Relaxed structures: In0.125Ga0.875As/In0.375Al0.625As on GaAs(001)

Each layer is strained to the substrate's lattice, and an alloy is one quasirandom cell.

A superlattice of the two layers (Al15As48Ga20In13), relaxed in r2SCAN:
96
Lattice="7.9917 0 0 0 7.9917 0 0 0 35.2273" pbc="T T T"
Ga 0.025 4.07 0.675
Ga 3.976 4.058 0.715
In 0.025 7.92 0.659
Ga 3.969 7.923 0.69
As 6.006 4.125 2.064
As 5.908 7.868 2.132
As 1.991 4.031 2.162
As 2.079 7.969 2.232
Ga 2.01 2.017 3.593
In 5.987 2.017 3.562
Ga 2.009 5.984 3.64
Ga 5.982 5.98 3.629
As 7.989 5.995 5.041
As 0.084 1.999 5.086
As 3.915 2.007 5.1
As 3.998 5.981 5.059
Ga 0.014 4.006 6.479
Ga 3.983 4.002 6.478
Ga 0.013 7.984 6.477
Ga 3.983 7.982 6.479
As 5.995 0.003 7.888
As 2.011 4.006 7.892
As 5.981 3.993 7.873
As 1.997 7.983 7.908
Ga 2.011 2.009 9.302
Ga 5.981 2.008 9.302
Ga 2.009 5.985 9.302
Ga 5.979 5.984 9.301
As 3.995 1.986 10.748
As 0.001 2.081 10.68
As 0.01 5.912 10.67
As 3.981 6.003 10.737
Ga 3.983 4.001 12.141
Ga 0.021 4.003 12.169
In 0.021 7.987 12.201
Ga 3.978 7.983 12.187
As 5.981 4.061 13.529
As 2.022 3.983 13.611
As 2.097 0.017 13.74
As 5.895 7.913 13.658
Ga 2.045 2.036 15.127
In 5.96 2.031 15.136
Ga 5.954 5.949 15.06
Ga 2.035 5.959 15.064
As 7.99 5.903 16.412
As 3.995 5.963 16.532
As 0.104 2.085 16.59
As 3.902 2.008 16.712
Al 3.978 4.045 18.04
Al 0.022 4.055 17.996
In 0.02 7.93 18.037
Al 3.977 7.927 18.008
As 1.99 4.131 19.443
As 6.005 4.105 19.4
As 5.877 7.886 19.515
As 2.119 7.869 19.557
In 2.035 2.036 20.979
In 5.957 2.033 20.973
Al 2.028 5.961 21.04
Al 5.963 5.958 20.993
As 7.98 5.987 22.372
As 7.99 1.991 22.537
As 4.007 5.875 22.486
As 3.998 2.103 22.653
Al 3.999 4.029 24.09
In 7.988 4.032 24.094
In 3.999 7.948 24.081
In 7.988 7.942 24.089
As 2.108 4.012 25.618
As 5.883 4.011 25.623
As 1.998 7.985 25.729
As 5.992 7.986 25.733
Al 2.029 2.032 27.071
Al 5.962 2.032 27.072
Al 2.029 5.968 27.071
Al 5.962 5.968 27.072
As 7.99 2.112 28.442
As 7.99 5.877 28.408
As 3.996 6.004 28.518
As 3.997 1.993 28.551
Al 3.999 4.019 29.934
In 7.986 7.971 29.939
Al 7.987 4.018 29.959
Al 3.998 7.972 29.971
As 2.014 4.082 31.339
As 5.975 4.09 31.357
As 2.09 7.913 31.464
As 5.899 7.904 31.48
In 2.038 2.042 32.947
Al 2.029 5.955 32.892
Al 5.955 5.956 32.932
In 5.951 2.041 32.953
As 0.017 5.892 34.267
As 3.968 5.971 34.399
As 0.002 2.101 34.513
As 3.991 2.007 34.64
